Relaxed structures: amorphous SiO2/HfO2 with an oxide layer of 75% Mg and 25% Te

Each slab has the added oxide between SiO2 below and HfO2 above. Learned potentials melted, quenched and relaxed it. DFT then relaxed only its middle, for up to 12 steps.

A slab (Hf24Mg6O106Si24Te2), relaxed in r2SCAN:
162
Lattice="10.5 0 0 0 10.5 0 0 0 29" pbc="T T F"
O 0.076 7.246 5.331
O 2.615 6.814 5.507
O 3.907 4.44 5.911
O 7.717 6.801 5.86
O 5.443 2.107 5.997
O 6.523 4.466 6.048
O 1.752 9.341 5.973
O 5.176 6.732 6.149
Si 1.427 7.761 6.082
O 3.986 0.092 6.157
Si 3.738 6.014 6.339
Si 9.23 7.217 6.26
O 6.92 10.473 6.343
O 9.103 8.836 6.446
Si 5.208 3.607 6.474
Si 6.545 5.991 6.616
Si 5.449 0.635 6.677
Si 2.524 10.424 6.904
O 1.488 1.186 7.13
Si 8.323 10.082 7.114
O 9.348 0.839 7.315
O 10.342 3.313 7.344
O 9.539 5.99 7.304
O 1.266 7.563 7.699
Si 0.108 1.765 7.825
O 3.376 6.123 7.924
O 5.057 3.62 8.091
Si 10.142 4.735 8.125
O 5.37 0.556 8.296
O 6.45 5.825 8.267
O 2.964 9.984 8.423
O 7.96 9.428 8.54
O 1.083 5.178 8.735
Si 2.001 6.512 8.695
Si 5.653 4.68 9.154
Si 4.172 0.146 9.302
O 0.111 1.62 9.412
O 9.363 4.46 9.532
O 5.265 9.409 9.862
Si 6.905 9.663 9.885
O 6.702 3.933 10.133
O 4.68 5.557 10.067
O 2.141 7.175 10.136
O 7.025 0.755 10.337
O 3.589 0.733 10.703
Si 10.489 1.518 11.002
Si 9.893 4.533 11.059
O 7.521 8.814 11.159
O 0.553 5.594 11.405
O 1.126 0.514 11.505
O 0.203 3.115 11.468
O 3.58 3.678 11.451
Si 4.33 5.052 11.562
Si 1.842 6.602 11.619
O 9.127 1.106 11.693
Si 7.015 4.12 11.711
Si 7.511 1.184 11.816
O 8.534 4.729 11.932
Si 2.661 0.587 12.079
O 3.29 6.135 12.195
O 7.048 2.636 12.335
Mg 1.968 3.432 12.375
O 5.79 4.968 12.369
O 1.335 7.708 12.637
Si 7.336 9.042 12.802
O 6.976 0.164 12.937
O 2.928 9.738 13.021
O 2.663 1.788 13.107
O 6.167 8.243 13.489
O 8.782 8.929 13.573
O 1.554 4.772 13.708
Si 1.997 8.599 13.814
Mg 4.809 8.976 14.546
O 0.667 8.986 14.63
Te 3.854 3.646 14.766
O 3.099 7.91 14.786
Si 9.625 9.505 14.843
Te 0.26 5.224 14.934
O 9.667 0.635 14.98
O 10.108 3.493 15.139
O 4.93 2.214 15.273
O 2.406 2.698 15.612
Hf 0.539 1.775 15.909
Mg 3.525 0.972 16.086
O 4.47 4.881 16.051
O 5.067 10.178 16.098
O 1.745 0.2 16.259
Mg 6.333 1.443 16.317
O 1.573 5.386 16.279
Mg 3.185 6.638 16.321
O 9.058 8.941 16.255
O 0.347 2.651 17.663
O 6.541 2.955 17.677
O 3.379 8.417 17.731
O 6.947 0.433 17.869
O 6.759 5.59 18.023
O 6.734 8.401 17.959
O 10.31 0.112 18.058
O 3.474 0.535 18.079
O 3.332 3.225 18.052
O 10.208 5.294 18.127
O 3.301 5.748 18.089
Hf 8.48 9.563 18.079
Hf 1.759 9.82 18.116
Hf 5.092 4.368 18.246
Hf 5.112 9.593 18.2
Hf 1.588 4.333 18.309
Mg 8.378 4.451 18.384
O 1.297 8.045 19.108
O 8.79 8.042 19.314
O 8.651 2.816 19.42
Hf 10.313 1.66 19.487
Hf 6.871 1.777 19.476
Hf 6.788 6.961 19.456
Hf 3.263 7.097 19.513
Hf 3.374 1.887 19.593
Hf 10.257 6.699 19.551
O 4.986 8.148 19.709
O 1.516 2.911 19.83
O 5.155 2.95 19.8
O 1.661 0.334 19.906
O 8.538 0.32 19.945
O 5.191 0.363 19.911
O 5.044 5.635 19.948
O 1.592 5.612 19.979
O 8.478 5.641 20.041
O 3.317 1.516 21.637
O 6.823 1.511 21.634
O 10.327 1.516 21.637
O 3.313 6.764 21.619
O 6.823 6.758 21.616
O 10.33 6.763 21.618
O 3.325 4.235 21.83
O 6.825 4.229 21.82
O 10.325 4.234 21.83
O 3.323 9.488 21.82
O 6.825 9.484 21.813
O 10.328 9.488 21.82
Hf 1.575 0.107 22.117
Hf 5.075 0.101 22.112
Hf 8.576 0.101 22.113
Hf 5.076 5.345 22.104
Hf 8.575 5.345 22.104
Hf 1.575 5.351 22.108
Hf 3.325 2.765 23.223
Hf 6.825 2.762 23.22
Hf 10.325 2.764 23.224
Hf 3.323 8.013 23.205
Hf 6.825 8.01 23.199
Hf 10.327 8.011 23.204
O 1.574 1.469 23.599
O 5.075 1.466 23.59
O 8.575 1.464 23.592
O 1.575 3.913 23.643
O 5.078 3.911 23.642
O 8.571 3.909 23.641
O 1.573 6.718 23.583
O 5.073 6.717 23.57
O 8.576 6.714 23.572
O 1.575 9.161 23.636
O 5.077 9.157 23.631
O 8.574 9.154 23.63

A slab (Hf24Mg6O106Si24Te2), relaxed in r2SCAN:
162
Lattice="10.5 0 0 0 10.5 0 0 0 29" pbc="T T F"
O 1.272 0.677 5.549
O 3.287 2.171 5.516
O 3.533 9.895 5.46
O 3.229 7.18 5.809
O 9.991 2.781 5.903
O 2.45 4.68 6.027
Si 2.821 0.724 6.063
O 5.011 3.895 6.203
O 9.232 0.253 6.252
Si 0.002 1.269 6.31
O 7.404 2.807 6.359
Si 3.462 3.5 6.423
Si 3.416 8.642 6.49
Si 2.376 6.126 6.721
Si 8.826 3.444 6.831
O 8.62 5.064 6.929
O 0.836 6.633 6.883
Si 6.089 3.212 7.207
O 1.993 8.897 7.286
O 4.726 8.61 7.424
O 7.237 9.408 7.377
O 6.768 6.92 7.623
Si 8.752 9.887 7.552
O 3.221 0.674 7.669
O 9.786 8.64 7.724
Si 0.744 7.982 7.813
O 0.48 1.343 7.869
O 5.498 1.942 8.029
O 3.233 3.182 8.022
Si 7.53 5.58 8.045
Si 6.188 8.374 8.041
O 3.021 6.167 8.236
O 6.457 4.384 8.258
O 9.069 2.975 8.373
Si 3.953 1.817 8.571
O 8.807 0.345 8.871
Si 9.789 1.639 8.93
O 1.071 7.563 9.339
O 8.151 5.705 9.571
Si 2.584 7.042 9.603
O 6.174 8.538 9.634
O 3.552 8.343 9.814
O 3.674 1.518 10.126
O 10.421 1.735 10.377
O 4.229 4.01 10.369
Mg 5.706 5.108 10.597
Si 4.944 8.338 10.651
Si 3.455 2.842 11.075
O 9.934 4.142 11.111
Si 8.589 5.095 11.094
O 2.565 6.342 11.057
O 5.002 6.849 11.315
Si 0.273 2.801 11.539
O 1.898 3.08 11.466
O 7.218 4.26 11.505
O 5.019 9.437 11.821
O 8.9 6.258 12.129
Si 3.463 6.448 12.438
O 4.306 2.531 12.513
Mg 6.662 2.684 12.587
O 7.882 1.345 12.778
O 4.362 5.14 12.852
O 10.414 2.2 12.966
Mg 10.373 6.212 13.328
O 2.049 6.045 13.385
Si 5.062 9.004 13.4
O 3.902 7.736 13.464
Si 4.264 3.724 13.639
Si 9.163 1.354 13.763
O 6.478 8.559 13.962
O 9.684 10.356 14.024
O 5.792 3.667 14.246
O 4.348 10.222 14.248
Mg 8.415 8.984 14.327
O 2.909 3.74 14.474
Te 6.536 5.61 14.477
O 0.292 4.663 14.578
Si 1.849 4.976 14.644
Te 2.451 10.457 14.683
O 9.898 7.394 14.755
O 8.851 2.197 15.113
O 5.164 6.075 15.571
Mg 3.606 7.262 15.674
O 2.544 1.422 15.767
Mg 9.504 3.808 15.792
O 7.778 5.129 15.763
O 2.603 8.986 15.86
O 2.292 5.795 15.956
Si 9.754 7.615 16.332
O 8.515 8.681 16.321
O 0.558 7.938 17.284
O 9.234 6.487 17.433
O 6.33 0.297 17.642
O 1.111 3.65 17.553
O 1.088 0.206 17.719
O 3.64 3.632 17.707
O 8.921 3.634 17.696
O 6.401 3.651 17.721
O 3.496 7.215 17.732
O 3.579 0.163 17.828
O 6.576 7.246 17.797
O 8.819 0.313 17.914
Hf 2.319 1.893 17.913
Hf 2.444 5.234 17.938
Hf 7.504 5.381 18.001
Hf 2.283 9.06 18.035
Hf 7.474 9.171 18.01
Hf 7.563 1.961 18.108
Hf 4.988 3.669 19.245
Hf 10.257 3.71 19.212
O 0.893 5.568 19.227
Hf 4.992 7.225 19.227
Hf 10.198 7.21 19.241
Hf 4.947 0.23 19.258
Hf 10.268 0.218 19.257
O 0.866 1.984 19.438
O 6.064 5.445 19.468
O 6.042 9.005 19.499
O 6.133 1.938 19.561
O 8.79 8.797 19.559
O 0.872 8.899 19.561
O 3.56 1.961 19.654
O 8.834 2.057 19.728
O 3.582 5.413 19.652
O 8.809 5.452 19.677
O 3.557 8.917 19.694
O 4.708 0.199 21.346
O 4.709 3.696 21.346
O 4.71 7.198 21.343
O 9.96 0.189 21.36
O 9.962 3.691 21.363
O 9.961 7.193 21.363
O 2.181 0.193 21.541
O 2.184 3.696 21.544
O 2.181 7.196 21.54
O 7.434 0.202 21.553
O 7.436 3.699 21.551
O 7.438 7.201 21.552
Hf 3.301 1.945 21.827
Hf 8.552 1.949 21.847
Hf 3.3 5.448 21.827
Hf 8.553 5.449 21.847
Hf 3.3 8.946 21.825
Hf 8.552 8.951 21.846
Hf 0.72 0.192 22.94
Hf 5.96 0.201 22.935
Hf 0.721 3.692 22.942
Hf 5.962 3.7 22.934
Hf 0.72 7.194 22.942
Hf 5.962 7.2 22.931
O 9.929 1.943 23.316
O 4.671 1.952 23.303
O 9.925 5.441 23.32
O 4.669 5.453 23.301
O 9.925 8.949 23.319
O 4.669 8.95 23.299
O 1.871 1.942 23.359
O 7.112 1.952 23.369
O 1.867 5.447 23.359
O 7.109 5.451 23.364
O 1.869 8.94 23.359
O 7.109 8.952 23.365

A slab (Hf24Mg6O106Si24Te2), relaxed in r2SCAN:
162
Lattice="10.5 0 0 0 10.5 0 0 0 28" pbc="T T F"
O 6.418 1.572 5.049
O 6.151 4.342 5.075
O 4.098 6.416 5.051
O 1.29 6.825 5.095
O 8.534 3.008 5.222
O 9.166 7.465 5.195
O 7.341 9.453 5.356
O 0.769 2.7 5.621
Si 6.956 3.012 5.619
O 6.619 6.899 5.627
O 4.811 10.078 5.614
O 10.021 4.987 5.684
Si 5.498 5.743 5.683
Si 6.309 0.128 5.809
Si 10.364 6.546 5.825
Si 2.75 7.057 5.79
Si 7.791 7.989 5.909
Si 9.867 3.431 6.03
O 2.774 8.665 6.02
O 2.642 0.963 6.079
Si 3.431 10.082 6.443
Si 2.055 2.389 6.578
O 3.116 3.634 6.598
O 5.06 5.32 7.189
O 2.64 6.227 7.183
O 6.863 2.955 7.252
O 6.517 0.387 7.394
O 10.346 6.828 7.436
Si 3.524 4.917 7.542
O 8.091 8.083 7.517
O 9.66 3.035 7.605
O 3.594 10.123 8.05
O 1.585 2.335 8.136
O 10.216 0.387 8.287
Si 6.589 1.735 8.279
Si 9.029 7.041 8.356
O 8.13 5.674 8.53
Si 0.045 2.008 8.57
O 5.219 2.268 8.994
O 3.582 4.468 9.081
Si 10.384 9.647 9.375
O 7.632 1.371 9.468
O 9.642 8.082 9.509
O 1.444 9.387 9.54
Si 3.05 9.825 9.567
Si 4.804 3.644 9.777
O 6.09 4.588 9.98
Si 7.409 5.547 10.061
O 10.454 2.268 10.172
O 3.934 8.709 10.215
O 3.051 0.746 10.399
O 7.035 7.086 10.483
O 9.47 10.197 10.594
Si 8.046 0.55 10.803
Mg 5.645 8.447 10.873
O 8.529 4.981 11.023
O 4.127 3.121 11.165
Mg 8.48 8.268 11.338
O 7.167 9.789 11.269
Si 3.916 1.516 11.519
Si 10.17 1.995 11.77
O 5.303 0.906 11.916
O 8.56 1.654 11.894
Mg 9.892 4.965 12.246
O 0.499 0.774 12.441
O 0.157 3.268 12.635
O 5.554 8.333 12.84
O 3.032 1.655 12.928
O 5.822 5.197 13.057
O 8.314 7.249 13.135
O 10.307 8.849 13.051
Mg 5.981 10.24 13.25
O 0.215 6.21 13.376
Si 0.512 10.196 13.648
Te 5.014 3.671 13.755
Hf 6.348 6.971 13.841
Si 9.824 7.452 13.816
Mg 1.573 3.078 14.042
O 3.252 4.408 14.004
O 2.103 9.913 13.984
Si 3.119 0.664 14.272
O 7.494 10.049 14.432
O 4.598 0.275 14.735
O 10.361 0.327 14.987
O 4.569 6.888 15.148
O 2.461 1.713 15.305
Te 2.78 6.219 15.282
O 9.814 7.768 15.369
O 5.69 3.908 15.483
O 7.021 7.627 15.622
Si 7.415 9.199 15.732
O 0.767 3.423 15.859
O 3.154 4.867 16.628
Mg 4.91 0.582 16.776
O 6.16 9.575 16.759
Hf 10.146 0.545 16.936
O 0.769 5.96 16.915
O 2.861 7.363 16.895
O 8.583 9.497 16.9
O 9.062 2.374 17.024
Hf 2.211 2.667 17.159
O 8.691 5.84 17.152
O 4.175 2.277 17.325
Hf 10.09 4.293 17.261
Hf 4.914 7.911 17.272
O 0.637 9.29 17.333
Hf 5.024 4.111 17.439
Hf 10.098 7.535 17.351
O 5.667 6.035 17.485
O 3.807 9.738 17.684
O 1.298 1.12 17.91
O 1.239 4.018 18.425
O 6.489 0.915 18.478
O 6.663 3.974 18.527
Hf 2.315 5.833 18.523
Hf 7.383 6.066 18.628
Hf 2.205 9.074 18.592
Hf 7.884 2.369 18.658
Hf 7.443 9.642 18.659
O 6.364 7.947 18.769
O 9.061 0.56 18.996
O 3.833 4.446 19.041
O 1.069 7.416 18.956
O 8.848 7.707 18.999
O 9.104 4.095 19.089
O 3.712 7.568 19.068
O 2.598 2.414 20.693
O 7.848 2.414 20.696
O 2.598 5.917 20.693
O 7.848 5.915 20.695
O 2.599 9.414 20.692
O 7.848 9.413 20.695
O 5.127 2.414 20.891
O 10.375 2.412 20.895
O 5.127 5.913 20.89
O 10.376 5.911 20.893
O 5.126 9.414 20.889
O 10.376 9.412 20.892
Hf 4.015 0.665 21.177
Hf 9.265 0.66 21.18
Hf 4.015 4.164 21.176
Hf 9.264 4.161 21.181
Hf 4.014 7.663 21.175
Hf 9.263 7.661 21.18
Hf 1.351 2.411 22.28
Hf 6.6 2.412 22.28
Hf 1.351 5.91 22.28
Hf 6.601 5.913 22.28
Hf 1.352 9.41 22.279
Hf 6.599 9.413 22.279
O 2.648 0.663 22.649
O 2.646 4.163 22.648
O 0.206 0.66 22.705
O 5.455 0.664 22.702
O 7.897 0.662 22.653
O 0.206 4.161 22.708
O 5.455 4.165 22.704
O 7.896 4.164 22.654
O 0.207 7.661 22.705
O 2.648 7.664 22.651
O 5.456 7.664 22.702
O 7.897 7.664 22.655

A slab (Hf24Mg6O106Si24Te2), relaxed in r2SCAN:
162
Lattice="10.5 0 0 0 10.5 0 0 0 28" pbc="T T F"
O 2.559 4.74 5.039
O 5.259 4.156 5.109
O 4.433 6.752 5.053
O 10.474 4.151 5.376
Si 4.066 5.213 5.487
O 2.59 8.597 5.486
O 5.133 9.379 5.549
O 5.955 1.586 5.594
O 7.864 3.404 5.787
O 10.284 9.016 5.764
Si 4.122 8.143 5.892
Si 6.244 3.152 5.973
Si 1.242 4.993 5.991
O 0.971 6.608 6.022
O 7.634 10.082 6.05
Si 6.064 0.06 6.207
Si 1.165 8.214 6.194
Si 9.262 3.897 6.451
Si 8.955 9.348 6.69
O 3.843 5.244 7.086
O 9.126 5.378 7.093
O 8.441 7.936 7.263
O 5.896 3.523 7.519
O 1.379 4.453 7.543
O 4.256 7.725 7.49
O 5.434 0.229 7.707
O 9.848 2.943 7.666
O 1.408 8.662 7.727
O 6.817 6.023 7.867
Si 8.358 6.497 7.943
O 9.446 10.3 7.904
Si 3.867 6.323 8.28
Si 0.545 3.571 8.64
Si 6.134 4.733 8.581
Si 2.288 8.481 9.103
O 6.758 9.337 9.116
Si 5.221 9.969 9.135
Si 8.222 10.204 9.125
O 7.778 1.275 9.225
O 2.647 6.847 9.156
O 3.737 9.334 9.197
O 4.869 5.473 9.291
O 1.341 2.364 9.404
O 7.364 4.059 9.463
O 8.925 6.838 9.459
O 0.053 4.57 9.788
Si 7.144 2.54 9.992
O 5.493 2.618 10.121
O 1.446 8.823 10.362
O 8.801 9.37 10.387
O 5.179 0.22 10.643
Si 8.735 7.779 10.79
Si 1.531 2.054 10.988
Si 4.723 1.678 11.189
O 3.139 1.91 11.307
Si 0.256 4.756 11.396
O 0.736 0.76 11.522
O 7.699 2.34 11.502
O 7.427 6.978 11.51
O 0.896 3.284 11.862
O 9.198 4.855 11.942
O 1.218 5.868 11.921
Mg 1.141 7.76 11.854
O 9.696 7.76 12.081
O 6.553 4.588 12.274
Si 7.832 5.633 12.364
O 5.411 2.097 12.694
Si 6.831 3.041 12.678
Si 0.628 0.152 13.027
O 1.354 9.217 13.225
Te 5.752 8.501 13.56
O 9.656 0.028 13.658
Mg 9.25 8.557 13.837
O 7.341 9.375 13.909
O 1.545 1.164 13.961
O 7.792 3.056 13.973
O 8.021 5.918 13.956
O 4.415 9.694 14.251
Mg 8.316 1.046 14.644
Te 1.542 2.987 14.592
Mg 2.526 9.045 14.741
Mg 4.747 1.09 14.753
O 0.184 5.225 14.935
O 2.401 7.06 15.019
O 5.873 7.379 15.039
Hf 8.813 4.485 15.11
O 10.125 2.608 15.15
O 3.248 2.32 15.254
O 6.525 1.396 15.354
Si 0.905 6.609 15.425
O 10.223 7.724 15.415
O 1.452 3.493 16.715
O 8.241 5.797 16.717
O 2.264 9.101 16.688
O 8.248 3.292 16.817
O 8.6 0.725 16.87
Hf 6.465 7.042 16.926
O 4.624 0.723 16.97
O 4.694 5.912 17.006
O 1.324 1.005 17.061
O 4.922 3.196 17.094
O 1.215 6.351 17.076
Hf 6.53 1.948 17.204
Hf 10.136 2.094 17.244
Hf 3.098 2.175 17.324
Mg 9.634 7.331 17.375
Hf 3.188 7.379 17.358
O 5.057 8.391 17.482
O 7.823 8.387 17.542
O 10.242 8.886 18.364
Hf 1.421 9.939 18.4
Hf 4.856 4.609 18.537
Hf 8.282 4.65 18.52
Hf 1.272 4.827 18.493
Hf 4.64 9.998 18.544
Hf 8.538 9.993 18.478
O 10.111 3.566 18.608
O 6.577 0.499 18.805
O 6.651 3.463 18.831
O 2.995 3.609 18.75
O 6.585 6.05 18.864
O 3.066 0.841 18.983
O 10.079 0.87 18.984
O 9.951 6.04 18.961
O 2.999 6.088 18.964
O 3.017 8.728 18.963
O 1.308 4.91 20.621
O 4.81 4.91 20.621
O 8.311 4.91 20.62
O 1.31 10.159 20.622
O 4.808 10.159 20.622
O 8.312 10.159 20.623
O 1.31 2.184 20.815
O 4.81 2.185 20.817
O 8.307 2.185 20.814
O 1.309 7.436 20.813
O 4.809 7.436 20.816
O 8.309 7.435 20.814
Hf 3.059 1.07 21.105
Hf 6.558 1.07 21.106
Hf 10.058 1.07 21.104
Hf 3.059 6.321 21.103
Hf 6.559 6.321 21.104
Hf 10.058 6.32 21.103
Hf 1.31 3.656 22.204
Hf 4.81 3.656 22.204
Hf 8.309 3.657 22.204
Hf 1.309 8.906 22.205
Hf 4.81 8.906 22.206
Hf 8.31 8.906 22.206
O 3.059 2.509 22.63
O 6.559 2.508 22.633
O 10.058 2.509 22.627
O 6.561 4.95 22.577
O 3.058 4.95 22.577
O 10.058 4.95 22.577
O 3.058 7.758 22.629
O 6.56 7.758 22.631
O 10.06 7.758 22.629
O 3.059 10.2 22.581
O 6.559 10.199 22.58
O 10.06 10.2 22.58

A slab (Hf24Mg6O106Si24Te2), relaxed in r2SCAN:
162
Lattice="10.5 0 0 0 10.5 0 0 0 29" pbc="T T F"
O 8.712 0.802 5.463
O 3.571 0.845 5.63
O 0.924 1.578 5.578
O 3.072 6.178 5.619
O 9.361 3.34 5.705
O 2.744 3.464 5.719
O 8.337 8.736 5.904
O 6.132 10.405 5.861
Si 9.87 1.815 6.043
O 0.664 5.128 6.026
Si 2.43 1.911 6.147
O 8.807 6.131 6.115
O 4.128 8.732 6.089
Si 7.721 10.218 6.207
Si 2.249 4.91 6.267
Si 9.651 4.77 6.449
Si 4.583 10.281 6.388
Si 3.612 7.319 6.675
Si 8.448 7.494 6.945
O 9.931 1.533 7.646
O 4.711 6.505 7.553
O 7.008 7.413 7.639
O 2.352 7.602 7.685
O 2.51 1.845 7.774
O 7.852 10.403 7.819
O 2.392 4.998 7.892
O 4.439 0.126 7.991
O 9.295 4.494 8.021
O 9.434 7.773 8.223
O 7.606 2.42 8.315
O 6.715 4.896 8.403
Si 6.062 6.389 8.414
Si 8.604 1.15 8.5
Si 2.115 6.365 8.724
Si 3.667 1.329 8.793
Si 7.96 3.932 8.774
O 4.771 2.489 9.169
O 0.749 6.824 9.531
Si 10.276 8.11 9.517
O 0.748 9.436 9.573
O 5.822 6.818 9.949
O 2.993 0.492 9.993
O 9.115 0.889 9.996
O 2.861 5.772 10.077
O 8.453 4.025 10.322
O 9.113 8.363 10.637
Si 1.815 10.099 10.6
Si 4.671 3.06 10.742
O 0.689 4.188 10.68
O 3.055 3.161 11.031
O 5.166 4.56 11.033
Si 2.246 4.624 11.104
O 6.941 10.058 11.217
O 0.973 0.803 11.41
Si 9.854 1.081 11.4
Si 9.712 4.044 11.364
Si 5.476 6.166 11.43
O 5.419 1.873 11.581
O 2.351 8.979 11.615
Si 8.229 9.222 11.701
O 9.643 2.521 12.029
O 4.355 7.245 12.061
Si 5.889 0.423 12.21
O 4.598 9.954 12.254
O 9.291 10.371 12.334
O 9.564 5.114 12.54
O 6.641 6.07 12.465
Si 3.694 8.638 12.54
O 2.342 5.143 12.587
O 8.165 8.367 13.044
Mg 1.677 1.515 13.242
Mg 8.283 6.408 13.228
Mg 0.756 5.672 13.415
O 6.582 0.638 13.614
O 0.232 7.503 13.709
O 0.947 3.093 14.049
O 3.268 8.767 14.121
O 0.787 10.478 14.091
Hf 9.857 9.082 14.192
O 2.888 1.304 14.839
O 8.74 6.584 15.204
Te 2.159 3.664 15.315
O 1.218 5.311 15.34
Hf 2.308 10.028 15.338
Mg 6.713 0.083 15.374
O 8.157 9.173 15.618
Te 8.201 3.472 16.01
Mg 0.29 6.787 16.032
O 0.538 8.779 15.982
Si 8.029 7.64 16.187
O 7.189 1.883 16.378
O 6.872 4.661 16.453
O 6.481 7.355 16.612
O 5.215 10.419 16.819
O 1.284 3.052 16.897
O 9.077 7.502 17.499
O 2.297 10.078 17.482
O 9.176 3.551 17.621
O 9.918 0.13 17.874
O 4.997 3.477 17.904
O 1.238 7.005 17.902
O 4.184 7.028 17.877
Hf 5.917 1.511 18.023
Hf 5.822 5.581 18.015
Hf 5.552 8.723 18.001
Hf 0.469 8.947 18.03
O 6.966 10.116 18.521
Hf 0.551 3.37 18.706
O 2.054 4.755 19.081
O 6.68 7.445 19.081
O 7.32 5.135 19.152
Hf 2.707 6.829 19.197
Hf 8.657 0.299 19.314
O 7.345 1.945 19.251
O 2.058 2.032 19.284
Hf 2.894 0.029 19.372
Hf 3.596 3.458 19.352
Hf 8.55 6.809 19.366
Mg 8.322 3.566 19.534
O 4.535 1.539 19.644
O 4.437 9.137 19.626
O 9.862 5.15 19.75
O 1.831 8.81 19.659
O 9.876 2.024 19.817
O 4.509 5.296 19.764
O 9.569 8.758 19.756
O 3.333 0.043 21.446
O 8.586 0.038 21.444
O 3.334 3.531 21.437
O 8.589 3.549 21.436
O 3.34 7.02 21.443
O 8.592 7.049 21.435
O 5.858 0.041 21.64
O 0.611 3.542 21.638
O 5.863 3.54 21.624
O 0.619 7.043 21.635
O 5.865 7.037 21.626
O 0.612 0.04 21.651
Hf 4.742 1.792 21.926
Hf 10 1.792 21.929
Hf 4.743 5.287 21.921
Hf 9.999 5.295 21.922
Hf 4.751 8.786 21.924
Hf 9.999 8.79 21.933
Hf 2.084 0.038 23.034
Hf 7.33 0.042 23.025
Hf 2.083 3.538 23.025
Hf 7.327 3.544 23.017
Hf 2.083 7.034 23.027
Hf 7.333 7.04 23.017
O 3.373 1.791 23.403
O 6.18 1.797 23.45
O 8.619 1.798 23.391
O 3.373 5.278 23.397
O 6.178 5.291 23.446
O 8.62 5.299 23.387
O 3.375 8.782 23.391
O 6.184 8.788 23.448
O 8.622 8.791 23.4
O 0.932 1.793 23.459
O 0.93 5.293 23.455
O 0.934 8.784 23.464

A slab (Hf24Mg6O106Si24Te2), relaxed in r2SCAN:
162
Lattice="10.5 0 0 0 10.5 0 0 0 29" pbc="T T F"
O 4.519 5.859 5.376
O 6.736 7.377 5.515
O 4.384 8.617 5.477
O 4.951 3.143 5.71
O 5.227 0.574 5.912
O 8.844 5.83 5.853
Si 5.155 7.275 5.899
O 8.979 3.137 6.052
O 2.621 10.382 6.165
O 0.638 4.596 6.309
Si 4.517 4.554 6.367
Si 8.043 7.101 6.45
Si 4.161 9.939 6.384
O 9.036 8.365 6.512
O 8.569 0.456 6.558
O 1.422 2.11 6.62
Si 9.541 4.578 6.569
Si 5.426 1.963 6.727
Si 8.461 1.982 7.074
O 3.075 4.313 7.06
Si 1.598 0.597 7.2
Si 1.624 3.633 7.174
O 6.899 2.22 7.293
Si 9.264 9.726 7.348
O 0.322 10.137 7.393
O 5.689 4.797 7.474
O 5.017 7.252 7.525
O 7.51 6.721 7.947
O 4.37 9.854 8.023
O 4.508 1.939 8.081
O 9.303 4.631 8.202
Si 6.006 6.187 8.246
O 9.339 2.092 8.455
O 2.257 0.732 8.679
O 1.1 3.578 8.727
O 8.564 9.489 8.816
Si 3.866 0.668 8.865
Si 10.008 3.449 9.087
O 5.769 6.239 9.847
Si 8.651 8.975 10.339
O 4.406 0.644 10.367
O 7.863 7.612 10.538
O 9.762 3.535 10.641
O 10.169 8.669 10.841
O 4.688 3.432 11.131
Si 6.732 6.611 11.131
O 8.05 10.16 11.279
Si 4.835 1.808 11.363
O 7.238 5.302 11.83
O 1.435 7.009 11.927
O 6.273 1.523 11.974
Mg 8.547 3.969 11.975
O 5.978 7.617 12.243
Si 0.289 8.157 12.243
O 2.451 4.474 12.355
Si 7.461 0.528 12.5
O 3.547 1.892 12.458
Si 3.755 3.558 12.483
Si 2.059 5.94 12.942
O 0.831 9.455 13.045
O 8.59 1.479 13.142
O 9.667 7.217 13.055
O 3.454 6.521 13.458
O 6.693 9.956 13.492
Si 6.266 8.39 13.623
Mg 10.178 0.465 13.766
O 9.084 4.541 13.842
O 4.608 3.728 13.855
Te 2.821 0.202 13.995
Si 9.764 5.988 14.106
O 0.962 5.732 14.187
O 1.442 1.43 14.28
O 4.811 8.485 14.46
O 7.24 7.59 14.636
Si 4.083 7.075 14.823
O 9.248 9.637 14.959
Si 5.069 2.746 15.068
Mg 8.369 3.051 15.14
O 4.148 1.352 15.169
O 6.567 2.148 15.169
O 5.207 6.049 15.434
O 2.416 9.749 15.543
O 9.579 6.365 15.688
O 9.723 1.605 15.828
O 2.402 4.268 16.035
O 2.927 6.915 15.967
Mg 1.231 2.46 16.054
Hf 7.201 6.526 16.279
Mg 5.912 0.609 16.413
O 4.968 3.607 16.45
Hf 0.992 5.7 16.484
O 7.517 4.557 16.594
Te 9.483 10.361 16.606
O 0.048 3.935 16.792
Hf 3.914 5.235 16.93
O 7.674 10.48 17.305
O 4.806 9.822 17.527
Hf 2.811 9.876 17.493
O 1.777 1.213 17.56
O 5.56 7.057 17.709
O 8.056 7.697 17.717
O 5.508 1.787 17.987
O 1.561 8.436 17.997
Hf 6.466 3.533 18.143
O 8.315 2.492 18.167
O 2.31 5.737 18.177
Mg 6.492 8.97 18.273
Hf 9.593 4.004 18.519
O 10.322 5.978 18.475
O 4.937 4.768 18.794
O 7.915 5.012 19.2
Hf 1.463 7.117 19.401
O 10.084 0.488 19.511
Hf 8.595 6.889 19.456
O 3.008 10.481 19.507
Hf 8.155 1.044 19.614
Hf 1.448 1.393 19.57
Hf 5.044 6.6 19.588
Hf 4.791 1.03 19.662
O 6.563 10.364 19.774
O 0.062 3.049 19.932
O 3.377 7.617 19.995
O 6.723 7.675 20.029
O 3.251 2.459 20.078
O 6.662 2.57 20.101
O 10.203 7.928 20.098
O 1.507 1.417 21.711
O 4.999 1.415 21.712
O 8.494 1.415 21.713
O 1.503 6.673 21.686
O 4.997 6.668 21.69
O 8.495 6.67 21.687
O 1.503 3.943 21.896
O 4.999 3.941 21.907
O 8.499 3.941 21.902
O 1.506 9.2 21.884
O 5.008 9.198 21.887
O 8.503 9.198 21.885
Hf 3.25 2.826 22.198
Hf 6.748 2.827 22.2
Hf 10.252 2.829 22.194
Hf 3.255 8.081 22.166
Hf 6.754 8.08 22.169
Hf 10.254 8.083 22.165
Hf 1.506 0.159 23.289
Hf 5.006 0.159 23.291
Hf 8.504 0.159 23.29
Hf 1.502 5.421 23.275
Hf 4.999 5.421 23.282
Hf 8.501 5.421 23.277
O 3.248 6.713 23.644
O 6.748 6.714 23.645
O 10.25 6.713 23.636
O 3.253 1.453 23.673
O 6.748 1.455 23.674
O 10.253 1.454 23.664
O 3.248 4.271 23.719
O 6.751 4.274 23.717
O 10.253 4.274 23.711
O 3.257 9.509 23.703
O 6.758 9.51 23.708
O 10.255 9.511 23.703
